Relaxed structures: Im-3m Mo(100) on R32 Ni3Se2(10-11)

9 cells of Mo(100) on 5 of Ni3Se2(10-11), with [010] along [11-2-3]; the film is strained by −0.2% and −1.4% in the plane and +0.7% along its normal. The learned potential PET-MAD placed the film on the substrate, for up to three pairs of terminations. DFT then relaxed up to 6 Å on each side of the interface, with the rest of the substrate held and the rest of the film rigid, and the same atoms of each slab alone.

The interface (Mo72Ni45Se30), relaxed in r2SCAN+rVV10:
147
Lattice="4.0933 8.3793 0 -8.4282 4.1897 0 0 0 38.4" pbc="T T F"
Se -7.475 5.054 7.512
Se -3.285 5.054 7.512
Se 0.904 5.054 7.512
Se -3.334 9.243 7.512
Se 0.856 9.243 7.512
Ni -4.182 2.937 7.822
Ni 0.007 2.937 7.822
Ni -4.231 7.127 7.822
Ni -0.041 7.127 7.822
Ni -4.279 11.316 7.822
Ni -1.137 0.894 8.658
Ni -5.375 5.084 8.658
Ni -1.185 5.084 8.658
Ni -5.424 9.273 8.658
Ni -1.234 9.273 8.658
Se -5.397 3.002 9.777
Se -1.207 3.002 9.777
Ni -7.453 4.16 9.752
Ni -3.263 4.16 9.752
Ni 0.927 4.16 9.752
Se -5.445 7.192 9.777
Se -1.255 7.192 9.777
Se 2.935 7.192 9.777
Ni -3.311 8.35 9.752
Ni 0.879 8.35 9.752
Ni -4.282 3.101 11.83
Ni -0.092 3.101 11.83
Se -7.413 5.226 11.802
Se -3.223 5.226 11.802
Se 0.967 5.226 11.802
Ni -4.331 7.29 11.83
Ni -0.141 7.29 11.83
Se -3.271 9.416 11.802
Se 0.919 9.416 11.802
Ni -4.379 11.48 11.83
Ni -1.097 0.988 12.872
Ni -5.335 5.178 12.872
Ni -1.145 5.178 12.872
Ni -5.384 9.367 12.872
Ni -1.194 9.367 12.872
Se -5.366 3.073 13.933
Se -1.208 3.054 13.903
Ni -7.449 4.142 13.941
Ni 0.924 4.115 13.893
Ni -3.277 4.159 13.884
Se -1.22 7.274 13.909
Ni 0.911 8.354 13.864
Se 2.982 7.245 13.971
Se -5.389 7.287 13.994
Ni -3.294 8.371 13.953
Se 0.717 5.145 15.935
Se -3.377 5.266 15.917
Ni -0.008 7.338 15.904
Se 0.984 9.475 15.892
Ni -0.188 3.001 15.975
Ni -4.264 3.155 16.025
Se -3.072 9.511 16.013
Se -7.417 5.17 16.088
Ni -4.311 11.45 16.106
Ni -4.269 7.413 16.155
Ni -1.399 5.01 17.107
Ni -1.118 0.91 17.212
Ni -0.929 9.515 17.198
Ni -5.33 5.232 17.266
Se -1.39 7.227 17.669
Ni -4.458 9.439 17.832
Se 2.629 7.068 17.892
Ni 0.688 4.141 18.008
Se -1.386 2.946 18.132
Se -5.681 7.4 18.098
Se -4.832 3.22 18.372
Ni -7.5 4.743 18.649
Ni -3.295 6.167 18.648
Ni 0.597 7.745 18.741
Ni -2.324 8.844 19.007
Mo -2.816 3.993 19.985
Mo -5.491 5.479 19.983
Mo 1.64 5.496 19.962
Mo 2.858 8.371 20
Mo -2.85 11.034 20.007
Mo 0.103 2.72 20.11
Mo -1.286 6.704 20.143
Mo -4.327 8.203 20.139
Mo -0.034 9.697 20.084
Mo -4.85 3.35 21.544
Mo -7.609 4.751 21.533
Mo -3.448 6.131 21.547
Mo 0.745 7.549 21.518
Mo -2.015 1.969 21.557
Mo -0.607 4.736 21.575
Mo -6.264 7.542 21.605
Mo -2.065 8.912 21.583
Mo -4.882 10.354 21.561
Mo -5.54 5.426 23.147
Mo 2.804 8.255 23.131
Mo 0.086 2.642 23.179
Mo -2.728 4.039 23.155
Mo 1.449 5.466 23.161
Mo -1.359 6.828 23.17
Mo -4.18 8.223 23.183
Mo -0.01 9.623 23.166
Mo -2.825 11.029 23.163
Mo -2.008 1.95 24.702
Mo -4.82 3.344 24.683
Mo -7.622 4.745 24.695
Mo -0.641 4.746 24.703
Mo -3.453 6.131 24.695
Mo -6.258 7.538 24.708
Mo 0.726 7.54 24.692
Mo -2.087 8.923 24.704
Mo -4.892 10.34 24.694
Mo 0.077 2.647 26.304
Mo -2.732 4.044 26.304
Mo -5.541 5.44 26.304
Mo 1.442 5.44 26.304
Mo -1.367 6.837 26.304
Mo -4.177 8.233 26.304
Mo 2.806 8.233 26.304
Mo -0.003 9.63 26.304
Mo -2.812 11.026 26.304
Mo -2.008 1.95 27.849
Mo -4.817 3.347 27.849
Mo -7.627 4.743 27.849
Mo -0.643 4.743 27.849
Mo -3.453 6.14 27.849
Mo -6.262 7.536 27.849
Mo 0.721 7.536 27.849
Mo -2.088 8.933 27.849
Mo -4.898 10.329 27.849
Mo 0.08 2.647 29.516
Mo -2.729 4.044 29.516
Mo -5.538 5.44 29.516
Mo 1.445 5.44 29.516
Mo -1.364 6.837 29.516
Mo -4.174 8.233 29.516
Mo 2.809 8.233 29.516
Mo 0 9.63 29.516
Mo -2.809 11.027 29.516
Mo -1.999 1.951 30.891
Mo -4.808 3.348 30.891
Mo -7.617 4.744 30.891
Mo -0.634 4.744 30.891
Mo -3.444 6.141 30.891
Mo -6.253 7.537 30.891
Mo 0.73 7.537 30.891
Mo -2.079 8.934 30.891
Mo -4.889 10.331 30.891

The strained slab of Im-3m Mo(100) alone (Mo72), relaxed in r2SCAN+rVV10:
72
Lattice="4.0933 8.3793 0 -8.4282 4.1897 0 0 0 24" pbc="T T F"
Mo -2.885 4.232 6.634
Mo -5.543 5.204 6.634
Mo 1.288 5.628 6.634
Mo -1.369 6.601 6.634
Mo 2.804 7.998 6.634
Mo -2.965 11.215 6.634
Mo -0.02 2.617 6.685
Mo -4.275 8.203 6.685
Mo -0.101 9.6 6.685
Mo -2.096 1.922 8.023
Mo -6.351 7.508 8.023
Mo -2.177 8.905 8.023
Mo -4.894 3.293 8.078
Mo -7.722 4.741 8.078
Mo -0.72 4.69 8.078
Mo -3.548 6.138 8.078
Mo 0.626 7.534 8.078
Mo -4.975 10.276 8.078
Mo -0.009 2.621 9.712
Mo -2.815 4.011 9.681
Mo -5.63 5.42 9.681
Mo 1.359 5.407 9.681
Mo -1.456 6.817 9.681
Mo -4.263 8.207 9.712
Mo 2.718 8.213 9.681
Mo -0.09 9.604 9.712
Mo -2.895 10.993 9.681
Mo -2.095 1.922 11.219
Mo -4.904 3.319 11.232
Mo -7.714 4.715 11.232
Mo -0.73 4.715 11.233
Mo -3.54 6.111 11.232
Mo -6.35 7.508 11.219
Mo 0.634 7.508 11.233
Mo -2.176 8.905 11.219
Mo -4.985 10.302 11.233
Mo -0.009 2.621 12.83
Mo -2.818 4.017 12.83
Mo -5.628 5.414 12.83
Mo 1.356 5.414 12.83
Mo -1.454 6.81 12.83
Mo -4.263 8.207 12.83
Mo 2.72 8.207 12.83
Mo -0.089 9.603 12.83
Mo -2.899 11 12.83
Mo -2.094 1.923 14.375
Mo -4.904 3.32 14.375
Mo -7.713 4.717 14.375
Mo -0.73 4.717 14.375
Mo -3.539 6.113 14.375
Mo -6.349 7.51 14.375
Mo 0.635 7.51 14.375
Mo -2.175 8.906 14.375
Mo -4.984 10.303 14.375
Mo -0.006 2.621 16.041
Mo -2.815 4.017 16.041
Mo -5.625 5.414 16.041
Mo 1.359 5.414 16.041
Mo -1.451 6.81 16.041
Mo -4.26 8.207 16.041
Mo 2.723 8.207 16.041
Mo -0.086 9.603 16.041
Mo -2.896 11 16.041
Mo -2.085 1.925 17.417
Mo -4.894 3.321 17.417
Mo -7.704 4.718 17.417
Mo -0.721 4.718 17.417
Mo -3.53 6.114 17.417
Mo -6.339 7.511 17.417
Mo 0.644 7.511 17.417
Mo -2.166 8.908 17.417
Mo -4.975 10.304 17.417
